Relaxed structures from a DFT study of these cases:
- P on Ir's site in Ir (Fm-3m)
- interstitial P in Ir (Fm-3m)

They can include metastable forms and reference structures, such as a clean host or a free molecule. Learned potentials proposed many of the starting structures, and made any amorphous part.

A periodic cell (216 Ir and 1 P atoms), relaxed in r2SCAN:
217
Lattice="0 11.5368 11.5368 11.5368 0 11.5368 11.5368 11.5368 0" pbc="T T T"
Ir 7.691 7.691 0
P 1.923 1.923 1.923
Ir 5.8 3.883 1.923
Ir 3.883 5.8 1.923
Ir 11.499 9.582 1.923
Ir 9.582 11.499 1.923
Ir 5.778 5.778 3.85
Ir 9.615 5.768 3.846
Ir 7.691 7.691 3.845
Ir 5.768 9.615 3.846
Ir 9.605 9.605 3.85
Ir 5.8 1.923 3.883
Ir 3.864 3.864 3.864
Ir 1.923 5.8 3.883
Ir 13.46 9.582 3.883
Ir 11.519 11.519 3.864
Ir 9.582 13.46 3.883
Ir 13.46 13.46 4.103
Ir 3.883 1.923 5.8
Ir 5.778 3.85 5.778
Ir 9.615 3.846 5.768
Ir 1.923 3.883 5.8
Ir 3.85 5.778 5.778
Ir 7.692 5.77 5.77
Ir 11.537 5.768 5.768
Ir 5.77 7.692 5.77
Ir 9.613 7.69 5.77
Ir 3.846 9.615 5.768
Ir 7.69 9.613 5.77
Ir 11.533 9.605 5.778
Ir 5.768 11.537 5.768
Ir 9.605 11.533 5.778
Ir 13.46 11.499 5.8
Ir 11.499 13.46 5.8
Ir 7.691 0 7.691
Ir 7.691 3.845 7.691
Ir 5.77 5.77 7.692
Ir 9.613 5.77 7.69
Ir 0 7.691 7.691
Ir 3.845 7.691 7.691
Ir 7.691 7.691 7.691
Ir 11.537 7.691 7.691
Ir 15.382 7.691 7.691
Ir 5.77 9.613 7.69
Ir 9.613 9.613 7.692
Ir 13.46 9.613 7.698
Ir 17.306 9.613 7.692
Ir 7.691 11.537 7.691
Ir 11.533 11.533 7.702
Ir 15.386 11.533 7.702
Ir 9.613 13.46 7.698
Ir 13.46 13.46 7.704
Ir 17.307 13.46 7.698
Ir 7.691 15.382 7.691
Ir 11.533 15.386 7.702
Ir 15.386 15.386 7.702
Ir 9.613 17.306 7.692
Ir 13.46 17.307 7.698
Ir 11.499 1.923 9.582
Ir 5.768 3.846 9.615
Ir 9.605 3.85 9.605
Ir 13.46 3.883 9.582
Ir 3.846 5.768 9.615
Ir 7.69 5.77 9.613
Ir 11.533 5.778 9.605
Ir 5.77 7.69 9.613
Ir 9.613 7.692 9.613
Ir 13.46 7.698 9.613
Ir 17.306 7.692 9.613
Ir 3.85 9.605 9.605
Ir 7.692 9.613 9.613
Ir 11.537 9.615 9.615
Ir 15.383 9.615 9.615
Ir 19.227 9.613 9.613
Ir 1.923 11.499 9.582
Ir 5.778 11.533 9.605
Ir 9.615 11.537 9.615
Ir 13.46 11.537 9.618
Ir 17.304 11.537 9.615
Ir 3.883 13.46 9.582
Ir 7.698 13.46 9.613
Ir 11.537 13.46 9.618
Ir 15.382 13.46 9.618
Ir 19.221 13.46 9.613
Ir 9.615 15.383 9.615
Ir 13.46 15.382 9.618
Ir 7.692 17.306 9.613
Ir 11.537 17.304 9.615
Ir 9.613 19.227 9.613
Ir 13.46 19.221 9.613
Ir 9.582 1.923 11.499
Ir 11.519 3.864 11.519
Ir 5.768 5.768 11.537
Ir 9.605 5.778 11.533
Ir 13.46 5.8 11.499
Ir 7.691 7.691 11.537
Ir 11.533 7.702 11.533
Ir 15.386 7.702 11.533
Ir 1.923 9.582 11.499
Ir 5.778 9.605 11.533
Ir 9.615 9.615 11.537
Ir 13.46 9.618 11.537
Ir 17.304 9.615 11.537
Ir 3.864 11.519 11.519
Ir 7.702 11.533 11.533
Ir 11.538 11.538 11.538
Ir 15.381 11.538 11.538
Ir 19.217 11.533 11.533
Ir 5.8 13.46 11.499
Ir 9.618 13.46 11.537
Ir 13.46 13.46 11.538
Ir 17.302 13.46 11.537
Ir 7.702 15.386 11.533
Ir 11.538 15.381 11.538
Ir 15.381 15.381 11.538
Ir 19.217 15.386 11.533
Ir 9.615 17.304 11.537
Ir 13.46 17.302 11.537
Ir 11.533 19.217 11.533
Ir 15.386 19.217 11.533
Ir 9.582 3.883 13.46
Ir 13.46 4.103 13.46
Ir 11.499 5.8 13.46
Ir 9.613 7.698 13.46
Ir 13.46 7.704 13.46
Ir 17.307 7.698 13.46
Ir 3.883 9.582 13.46
Ir 7.698 9.613 13.46
Ir 11.537 9.618 13.46
Ir 15.382 9.618 13.46
Ir 19.221 9.613 13.46
Ir 5.8 11.499 13.46
Ir 9.618 11.537 13.46
Ir 13.46 11.538 13.46
Ir 17.302 11.537 13.46
Ir 4.103 13.46 13.46
Ir 7.704 13.46 13.46
Ir 11.538 13.46 13.46
Ir 15.381 13.46 13.46
Ir 19.216 13.46 13.46
Ir 22.817 13.46 13.46
Ir 9.618 15.382 13.46
Ir 13.46 15.381 13.46
Ir 17.302 15.382 13.46
Ir 7.698 17.307 13.46
Ir 11.537 17.302 13.46
Ir 15.382 17.302 13.46
Ir 19.221 17.307 13.46
Ir 9.613 19.221 13.46
Ir 13.46 19.216 13.46
Ir 17.307 19.221 13.46
Ir 13.46 22.817 13.46
Ir 7.691 7.691 15.382
Ir 11.533 7.702 15.386
Ir 15.386 7.702 15.386
Ir 9.615 9.615 15.383
Ir 13.46 9.618 15.382
Ir 7.702 11.533 15.386
Ir 11.538 11.538 15.381
Ir 15.381 11.538 15.381
Ir 19.217 11.533 15.386
Ir 9.618 13.46 15.382
Ir 13.46 13.46 15.381
Ir 17.302 13.46 15.382
Ir 7.702 15.386 15.386
Ir 11.538 15.381 15.381
Ir 15.381 15.381 15.381
Ir 19.217 15.386 15.386
Ir 23.056 15.4 15.4
Ir 13.46 17.302 15.382
Ir 17.304 17.304 15.383
Ir 21.141 17.315 15.386
Ir 11.533 19.217 15.386
Ir 15.386 19.217 15.386
Ir 17.315 21.141 15.386
Ir 15.4 23.056 15.4
Ir 9.613 7.692 17.306
Ir 13.46 7.698 17.307
Ir 7.692 9.613 17.306
Ir 11.537 9.615 17.304
Ir 9.615 11.537 17.304
Ir 13.46 11.537 17.302
Ir 7.698 13.46 17.307
Ir 11.537 13.46 17.302
Ir 15.382 13.46 17.302
Ir 19.221 13.46 17.307
Ir 13.46 15.382 17.302
Ir 17.304 15.383 17.304
Ir 21.141 15.386 17.315
Ir 15.383 17.304 17.304
Ir 19.227 17.306 17.306
Ir 23.07 17.315 17.315
Ir 13.46 19.221 17.307
Ir 17.306 19.227 17.306
Ir 15.386 21.141 17.315
Ir 17.315 23.07 17.315
Ir 9.613 9.613 19.227
Ir 13.46 9.613 19.221
Ir 11.533 11.533 19.217
Ir 15.386 11.533 19.217
Ir 9.613 13.46 19.221
Ir 13.46 13.46 19.216
Ir 17.307 13.46 19.221
Ir 11.533 15.386 19.217
Ir 15.386 15.386 19.217
Ir 13.46 17.307 19.221
Ir 17.306 17.306 19.227
Ir 19.228 19.228 19.228
Ir 17.315 15.386 21.141
Ir 15.386 17.315 21.141
Ir 23.07 21.141 21.141
Ir 21.141 23.07 21.141
Ir 13.46 13.46 22.817
Ir 15.4 15.4 23.056
Ir 17.315 17.315 23.07
Ir 21.141 21.141 23.07
Ir 23.056 23.056 23.056

A periodic cell (215 Ir and 1 P atoms), relaxed in r2SCAN:
216
Lattice="0 11.5368 11.5368 11.5368 0 11.5368 11.5368 11.5368 0" pbc="T T T"
Ir 5.777 5.777 0
Ir 3.842 1.925 1.92
Ir 5.768 3.844 1.923
Ir 1.927 3.852 1.927
Ir 3.846 5.771 1.924
Ir 7.691 5.764 1.926
Ir 5.767 7.692 1.926
Ir 9.612 7.688 1.925
Ir 7.694 9.612 1.925
Ir 9.628 11.514 1.908
Ir 11.537 13.456 1.927
Ir 1.92 1.925 3.842
Ir 5.768 1.924 3.844
Ir 3.845 3.844 3.845
Ir 7.69 3.845 3.846
Ir 1.924 5.771 3.846
Ir 5.768 5.767 3.846
Ir 9.611 5.764 3.846
Ir 3.847 7.692 3.847
Ir 7.692 7.691 3.845
Ir 5.768 9.612 3.846
Ir 9.611 9.612 3.843
Ir 11.537 11.525 3.832
Ir 3.851 0 3.851
Ir 7.686 11.537 3.851
Ir 5.768 0.002 5.768
Ir 3.844 1.924 5.768
Ir 7.693 1.924 5.769
Ir 1.923 3.844 5.768
Ir 5.768 3.845 5.768
Ir 9.613 3.844 5.769
Ir 0 5.777 5.777
Ir 3.846 5.767 5.768
Ir 7.691 5.767 5.769
Ir 11.537 5.777 5.76
Ir 1.926 7.692 5.767
Ir 5.768 7.69 5.768
Ir 9.611 7.692 5.769
Ir 13.463 7.692 5.769
Ir 3.846 9.612 5.768
Ir 7.691 9.612 5.769
Ir 11.537 9.615 5.765
Ir 15.383 9.612 5.769
Ir 5.768 11.539 5.768
Ir 9.614 11.536 5.764
Ir 13.459 11.536 5.764
Ir 7.693 13.461 5.768
Ir 11.537 13.458 5.764
Ir 9.613 15.381 5.768
Ir 7.686 0 7.686
Ir 5.769 1.924 7.693
Ir 9.617 1.925 7.695
Ir 3.846 3.845 7.69
Ir 7.692 3.844 7.692
Ir 11.537 3.865 7.674
Ir 1.926 5.764 7.691
Ir 5.769 5.767 7.691
Ir 9.612 5.771 7.691
Ir 13.461 5.771 7.691
Ir 3.845 7.691 7.692
Ir 7.69 7.692 7.69
Ir 11.537 7.694 7.691
Ir 15.384 7.692 7.69
Ir 1.925 9.612 7.694
Ir 5.769 9.612 7.691
Ir 9.614 9.615 7.69
Ir 13.46 9.615 7.69
Ir 17.304 9.612 7.691
Ir 3.851 11.537 7.686
Ir 7.692 11.537 7.692
Ir 11.537 11.537 7.69
Ir 15.382 11.537 7.692
Ir 5.768 13.461 7.693
Ir 9.614 13.459 7.69
Ir 13.459 13.459 7.69
Ir 7.69 15.382 7.69
Ir 11.537 15.38 7.691
Ir 9.611 17.301 7.691
Ir 11.537 19.219 7.685
Ir 7.695 1.925 9.617
Ir 5.769 3.844 9.613
Ir 9.61 3.852 9.61
Ir 3.846 5.764 9.611
Ir 7.691 5.771 9.612
Ir 11.537 5.768 9.614
Ir 15.382 5.771 9.612
Ir 1.925 7.688 9.612
Ir 5.769 7.692 9.611
Ir 9.614 7.693 9.614
Ir 13.46 7.693 9.614
Ir 17.304 7.692 9.611
Ir 3.843 9.612 9.611
Ir 7.69 9.615 9.614
Ir 11.537 9.615 9.613
Ir 15.383 9.615 9.614
Ir 1.908 11.514 9.628
Ir 5.764 11.536 9.614
Ir 9.613 11.537 9.613
Ir 13.46 11.537 9.613
Ir 17.309 11.536 9.614
Ir 7.69 13.459 9.614
Ir 11.537 13.459 9.613
Ir 15.384 13.459 9.614
Ir 5.768 15.381 9.613
Ir 9.614 15.381 9.614
Ir 13.46 15.381 9.614
Ir 7.691 17.301 9.611
Ir 11.537 17.304 9.614
Ir 9.612 19.225 9.612
Ir 11.537 21.136 9.618
P 11.537 0.434 11.537
Ir 7.674 3.865 11.537
Ir 11.537 3.86 11.537
Ir 15.399 3.865 11.537
Ir 5.76 5.777 11.537
Ir 9.614 5.768 11.537
Ir 13.46 5.768 11.537
Ir 7.691 7.694 11.537
Ir 11.537 7.693 11.537
Ir 15.382 7.694 11.537
Ir 5.765 9.615 11.537
Ir 9.613 9.615 11.537
Ir 13.46 9.615 11.537
Ir 17.309 9.615 11.537
Ir 3.832 11.525 11.537
Ir 7.69 11.537 11.537
Ir 11.537 11.537 11.537
Ir 15.384 11.537 11.537
Ir 19.241 11.525 11.537
Ir 1.927 13.456 11.537
Ir 5.764 13.458 11.537
Ir 9.613 13.459 11.537
Ir 13.46 13.459 11.537
Ir 17.31 13.458 11.537
Ir 21.146 13.456 11.537
Ir 7.691 15.38 11.537
Ir 11.537 15.381 11.537
Ir 15.382 15.38 11.537
Ir 9.614 17.304 11.537
Ir 13.459 17.304 11.537
Ir 7.685 19.219 11.537
Ir 11.537 19.239 11.537
Ir 15.388 19.219 11.537
Ir 9.618 21.136 11.537
Ir 13.456 21.136 11.537
Ir 13.445 23.051 13.445
Ir 7.691 5.771 13.461
Ir 11.537 5.768 13.46
Ir 5.769 7.692 13.463
Ir 9.614 7.693 13.46
Ir 13.46 7.693 13.46
Ir 7.69 9.615 13.46
Ir 11.537 9.615 13.46
Ir 15.383 9.615 13.46
Ir 5.764 11.536 13.459
Ir 9.613 11.537 13.46
Ir 13.46 11.537 13.46
Ir 17.309 11.536 13.459
Ir 7.69 13.459 13.459
Ir 11.537 13.459 13.46
Ir 15.384 13.459 13.459
Ir 19.232 13.462 13.457
Ir 9.614 15.381 13.46
Ir 13.46 15.381 13.46
Ir 17.306 15.381 13.46
Ir 21.146 15.388 13.464
Ir 11.537 17.304 13.459
Ir 15.383 17.301 13.462
Ir 13.462 19.225 13.462
Ir 11.537 21.136 13.456
Ir 15.38 21.148 13.462
Ir 11.537 3.865 15.399
Ir 9.612 5.771 15.382
Ir 7.69 7.692 15.384
Ir 11.537 7.694 15.382
Ir 5.769 9.612 15.383
Ir 9.614 9.615 15.383
Ir 13.46 9.615 15.383
Ir 7.692 11.537 15.382
Ir 11.537 11.537 15.384
Ir 15.382 11.537 15.382
Ir 9.614 13.459 15.384
Ir 13.459 13.459 15.384
Ir 17.306 13.461 15.381
Ir 21.154 13.462 15.379
Ir 11.537 15.38 15.382
Ir 15.383 15.382 15.383
Ir 19.229 15.38 15.381
Ir 13.462 17.301 15.383
Ir 17.306 17.304 15.383
Ir 11.537 19.219 15.388
Ir 15.381 19.228 15.381
Ir 13.462 21.148 15.38
Ir 9.611 7.692 17.304
Ir 7.691 9.612 17.304
Ir 11.537 9.615 17.309
Ir 9.614 11.536 17.309
Ir 13.459 11.536 17.309
Ir 11.537 13.458 17.31
Ir 15.381 13.461 17.306
Ir 13.46 15.381 17.306
Ir 17.305 15.382 17.305
Ir 15.383 17.304 17.306
Ir 19.227 17.304 17.305
Ir 17.305 19.227 17.305
Ir 11.537 11.525 19.241
Ir 13.457 13.462 19.232
Ir 15.381 15.38 19.229
Ir 17.305 17.304 19.227
Ir 19.229 19.228 19.229
Ir 21.148 21.148 19.231
Ir 11.537 13.456 21.146
Ir 13.464 15.388 21.146
Ir 19.231 21.148 21.148
Ir 15.379 13.462 21.154
Ir 21.165 23.051 21.165
